Relaxed structures from a DFT study of C on O's site next to interstitial H in Ga2O3 (C2/m); on the O site with 3 Ga at a mean 1.91 Å

They can include metastable forms, forms that only their symmetry keeps from distorting, and reference structures, such as a clean host or a free molecule. Many lattices were held, and may come from another functional. Learned potentials proposed many of the starting structures, and made any amorphous part.

A supercell with the defect (1 C, 68 Ga, 1 H and 101 O atoms, net moment 1 μB), relaxed in HSE06:
171
Lattice="-3.3507 -4.5598 -11.2842 -1.3888 -12.1593 5.641 -10.8679 6.0797 -5.6454" pbc="T T T"
Ga -13.526 1.523 -15.264
O -13.066 -4.561 -13.501
O -13.077 -1.515 -13.496
O -13.071 1.522 -13.49
Ga -10.176 -3.042 -12.951
Ga -10.172 -0.001 -12.945
O -9.184 -4.563 -12.697
O -9.188 -1.523 -12.656
Ga -13.408 -6.081 -12.347
Ga -13.402 -3.039 -12.344
Ga -13.404 0.002 -12.331
O -11.528 -6.081 -11.672
O -5.38 -4.555 -11.654
O -11.527 -3.028 -11.667
O -11.514 0.001 -11.651
O -7.433 -6.078 -11
O -13.577 -7.601 -10.927
O -13.574 -4.561 -10.929
O -7.441 -3.046 -10.919
O -13.571 -1.516 -10.923
Ga -11.701 -7.607 -10.25
Ga -5.543 -6.078 -10.259
Ga -11.701 -4.556 -10.255
Ga -11.681 -10.641 -10.234
Ga -5.551 -3.036 -10.242
Ga -11.68 -1.521 -10.243
Ga -11.679 1.517 -10.24
O -9.805 -7.623 -10.001
O -9.806 -4.539 -10.007
O -3.635 -6.077 -9.923
O -9.769 -1.527 -9.912
O -9.767 1.515 -9.913
Ga -8.83 -6.081 -9.74
Ga -8.789 -9.104 -9.619
Ga -8.791 -3.059 -9.625
Ga -8.783 -0.008 -9.627
O -12.023 -12.16 -9.075
O -12.032 -9.122 -9.078
O -5.848 -7.602 -9.077
O -12.026 -6.08 -9.094
O -5.85 -4.554 -9.078
O -12.032 -3.039 -9.085
O -5.894 -1.516 -9.082
O -12.022 -0.002 -9.082
O -12.019 3.036 -9.085
H -7.09 -6.074 -8.046
C -8.165 -6.084 -7.949
O -8.321 -0.004 -7.854
O -8.324 -12.16 -7.847
O -8.338 -9.105 -7.841
O -8.341 -3.058 -7.847
Ga -5.439 -10.646 -7.304
Ga -11.564 -9.121 -7.31
Ga -5.415 -7.612 -7.286
Ga -11.583 -6.081 -7.319
Ga -5.414 -4.541 -7.288
Ga -11.57 -3.041 -7.313
Ga -5.439 -1.511 -7.309
Ga -11.566 -0.003 -7.308
Ga -11.561 3.035 -7.313
O -4.452 -12.164 -7.016
O -10.576 -10.638 -7.013
O -4.443 -9.134 -7.007
O -10.587 -7.593 -7.019
O -4.449 -6.077 -7.001
O -10.588 -4.567 -7.022
O -4.439 -3.021 -7.013
O -10.579 -1.524 -7.018
O -10.575 1.515 -7.023
O -10.577 4.555 -7.023
Ga -8.667 -13.683 -6.688
Ga -8.664 -10.639 -6.695
Ga -2.528 -3.034 -6.693
Ga -8.665 -1.523 -6.702
Ga -8.665 1.515 -6.693
Ga -8.691 -7.6 -6.616
Ga -8.694 -4.559 -6.616
O -6.777 -13.678 -6.008
O -6.779 -10.636 -6.007
O -12.901 -9.12 -6.012
O -6.752 -7.613 -5.973
O -12.907 -6.078 -6.011
O -6.754 -4.547 -5.979
O -6.78 -1.524 -6.015
O -6.777 1.519 -6.01
O -8.831 -12.156 -5.281
O -8.834 -9.108 -5.27
O -2.7 -4.557 -5.277
O -8.837 -3.053 -5.276
O -2.696 -1.517 -5.289
O -8.831 -0.005 -5.289
O -8.831 3.037 -5.278
O -8.835 -6.079 -5.207
Ga -6.943 -12.156 -4.597
Ga -6.927 -9.116 -4.584
Ga -13.071 -7.601 -4.599
Ga -6.931 -6.079 -4.564
Ga -6.929 -3.042 -4.591
Ga -6.942 0.002 -4.603
Ga -6.942 3.041 -4.592
O -5.027 -15.193 -4.274
O -5.031 -12.154 -4.271
O -5.019 -9.118 -4.259
O -11.163 -7.606 -4.271
O -5.021 -6.078 -4.254
O -11.164 -4.562 -4.272
O -5.02 -3.037 -4.274
O -11.158 -1.522 -4.275
O -5.03 0.003 -4.285
O -11.153 1.515 -4.28
Ga -4.045 -13.675 -3.981
Ga -4.038 -10.639 -3.979
Ga -10.177 -9.124 -3.972
Ga -4.033 -7.597 -3.972
Ga -4.035 -4.556 -3.976
Ga -10.179 -3.043 -3.978
Ga -4.039 -1.514 -3.999
Ga -10.168 -0.003 -3.99
Ga -10.176 3.04 -3.986
Ga -10.194 -6.084 -3.946
O -7.291 -1.52 -3.453
O -7.282 -10.636 -3.438
O -7.273 -7.603 -3.418
O -7.275 -4.554 -3.424
O -7.285 1.52 -3.442
O -3.577 -13.674 -2.212
O -3.579 -10.638 -2.206
O -9.714 -9.122 -2.202
O -3.582 -7.595 -2.197
O -9.724 -6.088 -2.185
O -3.577 -4.559 -2.203
O -9.719 -3.047 -2.209
O -3.554 -1.516 -2.241
O -3.582 1.523 -2.211
Ga -6.825 -10.635 -1.663
Ga -6.834 -1.518 -1.68
Ga -6.82 -7.597 -1.646
Ga -6.823 -4.553 -1.649
O -5.836 -12.154 -1.38
O -5.835 -9.12 -1.367
O -5.836 -6.074 -1.36
O -11.968 -4.562 -1.379
O -5.831 -3.03 -1.403
Ga -3.926 -12.157 -1.051
Ga -3.916 -3.028 -1.07
Ga -3.919 -0.007 -1.072
Ga -3.925 -9.117 -1.047
Ga -10.058 -7.606 -1.034
Ga -3.926 -6.073 -1.039
Ga -10.061 -4.564 -1.043
O -2.036 -9.119 -0.364
O -8.164 -7.603 -0.356
O -2.034 -6.08 -0.362
O -8.178 -4.572 -0.371
O -2.028 -3.043 -0.369
O -4.092 -10.638 0.363
O -4.091 -7.598 0.367
O -10.222 -6.083 0.371
O -4.089 -4.552 0.371
Ga -2.205 -10.639 1.045
Ga -2.203 -7.599 1.049
Ga -2.199 -4.561 1.045
O -6.419 -9.115 1.374
O -6.419 -6.075 1.381
Ga -5.434 -10.636 1.658
Ga -5.431 -7.594 1.664
O -2.538 -12.16 2.202
O -2.544 -9.119 2.204
O -2.541 -6.08 2.207
Ga -2.083 -12.164 3.975
Ga -2.089 -9.124 3.978
